Relaxed structures from a DFT study of interstitial C near the interface of SiO2 on the polar faces of 4H-SiC

They can include metastable forms and reference structures, such as a clean host or a free molecule. Learned potentials proposed many of the starting structures, and made any amorphous part.

A periodic cell (C183H16O126Si240, charge -1, net moment 1 μB), relaxed in HSE06:
565
Lattice="10.6704 11.089 0 -11.524 11.089 0 -0.8096 0.6209 25.9901" pbc="T T T"
C 4.052 4.627 0.494
C 3.63 15.722 0.514
C 3.165 7.62 0.632
C 2.739 18.711 0.645
C 0.966 5.296 0.736
C -4.942 6.861 0.718
C 6.152 6.857 0.707
C -2.816 9.021 0.734
C 8.268 9.027 0.713
C -3.561 12.131 0.749
C 7.534 12.132 0.744
C -6.588 12.713 0.659
C 4.503 12.723 0.665
C 0.541 16.383 0.738
C 1.883 2.376 0.77
C -1.086 3.048 0.809
C -1.912 6.065 0.816
C 0.184 8.285 0.82
C -5.793 9.811 0.795
C 5.3 9.815 0.796
C -8.78 10.557 0.772
C 2.317 10.558 0.777
C -0.672 11.196 0.788
C 10.421 11.197 0.785
C 1.458 13.467 0.779
C -1.511 14.135 0.807
C -4.495 14.974 0.788
C 6.603 14.976 0.792
C -2.342 17.15 0.819
C -0.248 19.375 0.817
Si 2.75 5.846 1.172
Si -7.898 13.983 1.233
Si 3.198 13.986 1.247
Si 2.322 16.938 1.183
Si -6.223 8.083 1.346
Si 4.872 8.081 1.336
Si -4.063 10.321 1.281
Si 7.03 10.323 1.282
Si -5.797 16.212 1.289
Si 5.307 16.216 1.304
Si 0.605 3.576 1.397
Si -2.361 4.317 1.4
Si -0.227 6.581 1.448
Si -3.243 7.314 1.367
Si 1.896 8.814 1.354
Si -1.111 9.494 1.399
Si -7.064 11.039 1.373
Si 4.032 11.042 1.376
Si -10.067 11.747 1.391
Si 1.032 11.747 1.398
Si -4.93 13.26 1.364
Si 6.168 13.262 1.363
Si 0.178 14.664 1.402
Si -2.791 15.403 1.403
Si -0.656 17.669 1.447
Si -3.675 18.405 1.355
Si 1.465 19.906 1.355
Si -1.547 20.585 1.388
Si -1.892 12.449 1.515
Si 9.203 12.45 1.512
C 2.75 5.84 3.127
C 2.322 16.929 3.133
C -3.223 7.316 3.246
C -6.221 8.07 3.227
C 4.875 8.07 3.221
C 1.905 8.803 3.241
C -4.064 10.311 3.2
C 7.032 10.311 3.199
C -7.063 11.033 3.249
C -4.931 13.238 3.247
C 6.165 13.239 3.247
C -7.904 13.985 3.163
C 3.192 13.987 3.173
C -5.8 16.198 3.194
C 5.298 16.199 3.203
C -3.651 18.405 3.237
C 1.476 19.892 3.241
C 0.618 3.607 3.272
C -2.364 4.357 3.271
C -0.222 6.57 3.299
C -1.096 9.519 3.275
C 4.033 11.035 3.252
C -10.057 11.755 3.268
C 1.041 11.755 3.275
C -1.923 12.474 3.346
C 9.173 12.475 3.344
C 0.191 14.695 3.277
C -2.791 15.443 3.272
C -0.65 17.658 3.298
C -1.528 20.607 3.267
Si 2.341 4.124 3.822
Si 4.446 6.339 3.823
Si -4.507 8.571 3.842
Si 6.589 8.57 3.838
Si -6.217 14.475 3.844
Si 1.913 15.214 3.83
Si 4.019 17.429 3.83
Si 0.209 1.894 3.926
Si -0.653 4.842 3.897
Si -3.662 5.593 3.862
Si 1.497 7.07 3.855
Si -1.517 7.802 3.897
Si -7.493 9.306 3.871
Si 3.606 9.305 3.871
Si 0.62 10.024 3.89
Si -2.373 10.748 3.908
Si 8.723 10.748 3.905
Si -5.354 11.516 3.867
Si 5.743 11.517 3.868
Si -8.34 12.267 3.858
Si 2.757 12.267 3.866
Si -0.217 12.982 3.932
Si -3.228 13.72 3.898
Si 7.869 13.721 3.896
Si 4.881 14.475 3.85
Si -1.082 15.931 3.899
Si -4.091 16.681 3.855
Si 1.068 18.159 3.857
Si -1.946 18.89 3.892
Si 0.189 21.113 3.885
C 2.344 4.126 5.731
C -3.658 5.596 5.749
C 4.453 6.344 5.726
C 1.493 7.074 5.748
C -4.509 8.567 5.738
C 6.588 8.566 5.735
C -6.212 14.471 5.742
C 4.884 14.471 5.748
C 1.916 15.215 5.739
C -4.084 16.685 5.745
C 4.025 17.433 5.731
C 1.066 18.162 5.749
C 0.199 1.897 5.796
C -0.657 4.85 5.772
C -1.514 7.808 5.775
C -7.491 9.305 5.761
C 3.607 9.305 5.763
C 0.622 10.03 5.781
C -2.374 10.755 5.785
C 8.721 10.754 5.781
C -5.354 11.506 5.755
C 5.741 11.506 5.758
C -8.34 12.263 5.758
C 2.757 12.263 5.766
C -0.226 12.986 5.803
C -3.228 13.721 5.775
C 7.867 13.722 5.773
C -1.083 15.938 5.775
C -1.942 18.895 5.771
C 0.193 21.118 5.775
Si 0.64 3.63 6.377
Si -2.372 4.362 6.373
Si 2.763 5.844 6.38
Si -0.216 6.579 6.371
Si -3.235 7.328 6.364
Si -6.214 8.068 6.372
Si 4.884 8.067 6.371
Si 1.908 8.798 6.392
Si -1.087 9.532 6.403
Si -4.083 10.279 6.398
Si 7.013 10.277 6.397
Si -7.061 11.028 6.389
Si 4.036 11.027 6.394
Si -10.043 11.758 6.401
Si 1.055 11.758 6.409
Si -1.946 12.485 6.39
Si 9.15 12.485 6.384
Si -4.94 13.227 6.378
Si 6.157 13.227 6.38
Si -7.911 13.983 6.384
Si 3.185 13.982 6.392
Si 0.213 14.718 6.385
Si -2.798 15.451 6.375
Si -5.796 16.201 6.359
Si 5.3 16.201 6.363
Si 2.335 16.934 6.386
Si -0.644 17.668 6.372
Si -3.662 18.417 6.362
Si 1.479 19.887 6.389
Si -1.515 20.62 6.398
C 0.645 3.633 8.25
C -2.368 4.361 8.246
C -0.212 6.586 8.242
C -3.237 7.337 8.236
C -2.793 15.45 8.25
C -5.797 16.205 8.24
C 5.298 16.205 8.243
C -0.638 17.674 8.245
C -3.663 18.425 8.235
C 2.761 5.846 8.274
C -6.211 8.068 8.263
C 4.887 8.067 8.264
C -9.19 8.799 8.274
C 1.908 8.8 8.28
C -1.085 9.539 8.283
C -4.082 10.284 8.286
C 7.012 10.282 8.285
C -7.06 11.025 8.28
C 4.034 11.024 8.289
C -10.044 11.762 8.284
C 1.053 11.762 8.295
C -1.947 12.483 8.259
C 9.148 12.483 8.251
C -4.942 13.219 8.257
C 6.151 13.218 8.259
C -7.908 13.979 8.277
C 3.186 13.977 8.288
C 0.218 14.721 8.26
C 2.332 16.934 8.28
C -1.513 20.626 8.277
Si -1.057 3.109 8.842
Si -1.934 6.119 8.822
Si 6.563 14.95 8.835
Si -4.532 14.95 8.835
Si -2.361 17.208 8.824
Si 1.055 5.351 8.904
Si -4.934 6.835 8.889
Si -7.908 7.57 8.915
Si 3.19 7.568 8.917
Si 0.199 8.304 8.901
Si -2.801 9.049 8.903
Si -5.787 9.788 8.919
Si 5.308 9.786 8.924
Si -8.763 10.525 8.907
Si 2.333 10.525 8.919
Si -11.762 11.269 8.899
Si -0.664 11.27 8.91
Si -3.649 12.011 8.916
Si 7.445 12.01 8.914
Si -6.641 12.745 8.936
Si 4.455 12.743 8.944
Si -9.612 13.495 8.915
Si 1.483 13.494 8.928
Si -1.483 14.198 8.851
Si -7.489 15.702 8.913
Si 3.607 15.7 8.92
Si 0.626 16.439 8.912
Si -5.36 17.923 8.888
Si -0.228 19.394 8.899
Si -3.228 20.138 8.902
C -1.045 3.099 10.696
C -1.934 6.126 10.666
C -1.469 14.187 10.709
C -4.54 14.941 10.682
C 6.554 14.941 10.681
C -2.36 17.215 10.669
C 1.055 5.352 10.804
C -4.932 6.835 10.782
C -7.903 7.574 10.816
C 3.195 7.571 10.819
C 0.195 8.3 10.787
C -2.801 9.049 10.794
C -5.784 9.789 10.817
C 5.308 9.786 10.825
C -8.763 10.528 10.786
C 2.328 10.527 10.804
C -11.767 11.279 10.781
C -0.668 11.279 10.797
C -3.644 12.016 10.823
C 7.446 12.016 10.817
C -9.614 13.507 10.809
C 1.48 13.504 10.83
C -7.484 15.705 10.813
C 3.611 15.702 10.822
C 0.626 16.437 10.818
C -5.357 17.924 10.782
C -0.231 19.39 10.785
C -3.229 20.14 10.793
C -6.642 12.745 10.858
C 4.45 12.743 10.872
Si -2.365 4.358 11.084
Si -2.791 15.449 11.09
Si -1.513 1.43 11.44
Si 0.607 3.633 11.439
Si -5.326 5.097 11.388
Si -0.255 6.564 11.391
Si -3.215 7.302 11.384
Si -9.199 8.809 11.414
Si 1.898 8.801 11.42
Si -1.083 9.546 11.392
Si -4.076 10.285 11.439
Si 7.019 10.286 11.439
Si -10.05 11.769 11.381
Si 1.045 11.769 11.408
Si -4.919 13.257 11.449
Si -5.753 16.187 11.387
Si -0.684 17.657 11.395
Si -3.641 18.394 11.386
Si -1.509 20.64 11.39
Si 2.765 5.847 11.452
Si -6.196 8.069 11.462
Si 4.901 8.062 11.467
Si -7.071 11.004 11.471
Si 4.021 10.999 11.486
Si -1.936 12.52 11.454
Si 6.177 13.259 11.453
Si -7.923 13.999 11.489
Si 3.172 13.996 11.505
Si 0.178 14.717 11.46
Si 2.338 16.94 11.45
C -2.361 4.343 12.805
C -2.784 15.433 12.812
C -10.045 11.775 13.217
C -5.281 5.088 13.266
C -0.284 6.534 13.287
C -3.196 7.272 13.275
C -9.219 8.811 13.284
C 1.878 8.796 13.293
C -1.08 9.561 13.256
C -4.075 10.285 13.325
C 7.018 10.287 13.323
C 1.049 11.771 13.262
C -5.705 16.174 13.264
C 2.359 16.961 13.348
C -0.711 17.629 13.292
C -3.621 18.364 13.277
C -1.506 20.657 13.254
C -1.519 1.459 13.394
C 0.566 3.644 13.369
C 2.785 5.86 13.353
C -6.178 8.069 13.399
C 4.92 8.053 13.407
C -7.07 10.989 13.385
C 4.016 10.979 13.407
C -1.94 12.546 13.428
C -4.901 13.27 13.377
C 6.19 13.275 13.384
C -7.94 14.022 13.436
C 0.138 14.724 13.414
C 3.149 14.02 13.466
Si -0.901 4.792 13.829
Si -3.456 5.438 13.787
Si -1.499 7.815 13.834
Si -1.332 15.891 13.842
Si -3.887 16.532 13.787
Si -1.926 18.916 13.839
Si 0.226 1.891 13.937
Si -2.736 2.883 13.865
Si -6.542 6.313 13.912
Si 4.553 6.294 13.928
Si 1.422 7.068 13.895
Si 0.618 10.047 13.877
Si -10.477 10.073 13.878
Si -2.366 10.777 13.926
Si 8.732 10.787 13.919
Si -8.365 12.247 13.925
Si -3.169 13.976 13.87
Si 0.996 18.178 13.885
Si 2.242 4.196 14.043
Si -4.43 8.531 13.956
Si 6.665 8.532 13.957
Si -7.545 9.235 14.03
Si 3.554 9.205 14.045
Si -5.354 11.524 13.97
Si 5.74 11.525 13.967
Si 2.733 12.24 13.962
Si -0.201 12.968 13.992
Si -6.178 14.506 13.953
Si 4.915 14.514 13.963
Si 1.817 15.308 14.049
C -2.372 4.406 15.121
C -2.805 15.503 15.128
H 1.265 7.133 15.344
H 0.841 18.25 15.331
O 0.439 1.724 15.546
O -6.306 6.192 15.538
O -1.55 7.941 15.461
O 0.667 10.214 15.519
O -10.429 10.263 15.512
O 8.727 10.517 15.543
O -8.56 12.132 15.536
O -1.983 19.042 15.468
O 4.784 6.14 15.554
O -4.094 8.561 15.584
O 6.994 8.563 15.584
O -7.776 8.976 15.645
O -2.353 10.509 15.554
O -5.445 11.529 15.587
O 5.621 11.548 15.581
O 2.522 12.115 15.59
O 0.003 12.749 15.65
O -6.004 14.709 15.579
O 5.042 14.738 15.594
O 1.999 4.476 15.652
O 3.323 8.892 15.656
O 1.559 15.646 15.658
Si -2.597 8.998 16.12
Si -3.034 20.103 16.119
H -2.378 4.435 16.206
Si 1.099 11.628 16.215
Si -10.021 11.721 16.183
H -2.825 15.544 16.213
Si -6.357 15.977 16.526
Si 4.74 16.036 16.513
Si 2.381 5.061 17.138
O 2.445 6.691 17.11
Si 3.064 8.189 17.121
Si -8.059 8.349 17.131
H -1.12 12.891 17.094
Si 1.949 16.321 17.095
O 1.952 17.941 17.116
Si -5.291 11.814 17.161
Si 5.768 11.834 17.151
O -4.05 12.832 17.343
O 6.982 12.864 17.355
O -7.648 15.593 17.406
O 3.428 15.758 17.409
O -4.826 5.278 17.635
O -2.311 8.93 17.682
O -5.273 16.356 17.657
O -2.776 20.043 17.685
O -6.602 8.213 17.803
O 4.514 8.169 17.825
O 6.041 10.391 17.841
O 1.219 11.472 17.811
O -6.613 12.509 17.789
O 4.427 12.529 17.757
O -1.183 1.47 17.89
O -5.009 10.374 17.866
O 2.055 9.061 18.043
C -9.864 11.886 18.001
O -1.485 12.679 17.96
H -0.309 1.876 18.053
O -8.996 9.299 18.051
O -10.206 13.153 18.262
O 1.061 15.748 18.32
O 1.511 4.514 18.362
Si 8.15 13.231 18.409
Si -2.909 13.256 18.404
O -2.364 3.762 18.526
O -2.821 14.882 18.527
Si -5.5 9.032 18.633
Si 5.564 9.067 18.644
O -2.111 6.46 18.718
O -2.565 17.592 18.722
Si -2.69 7.96 18.915
Si 1.462 10.285 18.917
Si -3.131 19.099 18.941
O -4.303 7.999 18.955
Si -9.537 10.443 19.106
Si 4.1 13.316 19.138
O -4.743 19.179 19.053
Si -5.218 5.04 19.23
Si -6.836 13.227 19.24
O 2.547 13.745 19.24
Si -5.633 16.056 19.251
O -5.833 14.465 19.394
O 5.044 14.577 19.386
Si 1.775 3.35 19.535
Si -2.39 5.057 19.497
Si -2.834 16.185 19.494
O 0.05 9.989 19.631
O -8.307 13.665 19.618
Si 1.455 14.856 19.628
H -6.264 5.938 19.709
H -6.751 16.852 19.747
O -3.302 12.549 19.806
O 7.66 12.577 19.816
O -0.272 21.108 19.809
O -6.131 9.454 20.043
O 4.869 9.587 19.993
O -3.879 5.227 20.113
O 2.489 10.63 20.141
O -4.307 16.366 20.133
O 0.11 14.142 20.172
O 0.391 2.868 20.311
O -2.086 8.6 20.257
O -6.353 12.115 20.305
O 4.463 12.276 20.31
O -2.465 19.722 20.258
O -8.474 10.556 20.361
O -1.339 4.843 20.688
Si -6.904 10.672 20.745
Si 4.026 10.771 20.669
O -1.75 15.953 20.663
O 2.252 4.469 20.815
Si -1.004 9.661 20.809
O 2.011 15.797 20.857
Si -1.44 20.807 20.868
O -1.81 10.964 21.332
O 9.222 11.013 21.32
Si -2.798 12.25 21.302
Si 8.186 12.265 21.301
Si -0.925 14.709 21.29
Si -0.587 3.575 21.373
O -1.701 2.495 21.822
O 1.057 6.632 21.75
O -1.926 13.546 21.751
O 0.625 17.824 21.777
O -0.217 8.964 22.04
Si 1.617 5.135 22.111
O 4.458 10.676 22.23
O 6.868 11.977 22.217
Si 1.237 16.37 22.166
O -0.751 20.112 22.165
O -6.433 10.589 22.29
O -4.098 12.037 22.265
O 0.008 15.331 22.482
O 0.326 4.207 22.57
Si 0.222 7.584 22.739
Si -0.253 18.73 22.792
Si -5.398 11.527 23.111
Si 5.579 11.5 23.077
O -1.12 6.79 23.227
O -1.552 17.848 23.231
O 2.534 5.408 23.449
O 2.125 16.605 23.501
O -6.296 12.637 23.833
O 4.781 12.642 23.865
O 1.172 7.892 24.026
O -2.288 4.471 24.148
O -2.694 15.533 24.131
O 0.704 19 24.079
O 3.686 14.789 24.245
O -6.014 5.995 24.333
O -7.173 8.176 24.297
O 3.942 8.204 24.286
O -4.433 8.265 24.307
O 6.128 10.624 24.308
O -1.779 13.103 24.349
O -7.347 14.78 24.264
O -6.468 17.09 24.308
O -4.84 19.324 24.307
O -1.327 2.043 24.363
O -8.724 10.111 24.352
O 2.37 10.114 24.354
O -2.353 10.34 24.378
O -4.872 10.702 24.386
O -11.102 11.251 24.361
O 0.002 11.253 24.356
O -8.887 12.67 24.387
O 2.191 12.676 24.395
O -2.834 21.486 24.362
Si -1.503 5.878 24.49
Si -1.933 16.944 24.5
Si -7.859 16.246 24.573
Si 3.255 16.268 24.614
Si -5.784 7.519 24.842
Si 5.314 7.512 24.829
Si -8.667 8.56 24.787
Si 2.439 8.557 24.768
Si 7.302 9.673 24.849
Si -7.428 13.281 24.76
Si 3.644 13.295 24.773
Si -3.758 9.663 24.877
Si -9.598 11.324 24.919
Si 1.498 11.322 24.926
Si -1.461 11.616 24.917
Si 9.628 11.634 24.913
Si -2.303 3.126 25.076
Si -2.732 14.2 25.076
O -0.102 5.66 25.319
O -0.525 16.736 25.32
O -2.534 6.778 25.376
O -4.089 13.24 25.367
O 7.02 13.229 25.36
O -2.967 17.837 25.379
H 0.987 3.008 25.666
H -0.649 8.862 25.716
H -6.634 10.442 25.693
H 4.46 10.449 25.694
H 0.565 14.096 25.675
H -5.276 15.577 25.684
H 5.824 15.585 25.688
H -1.076 19.952 25.713
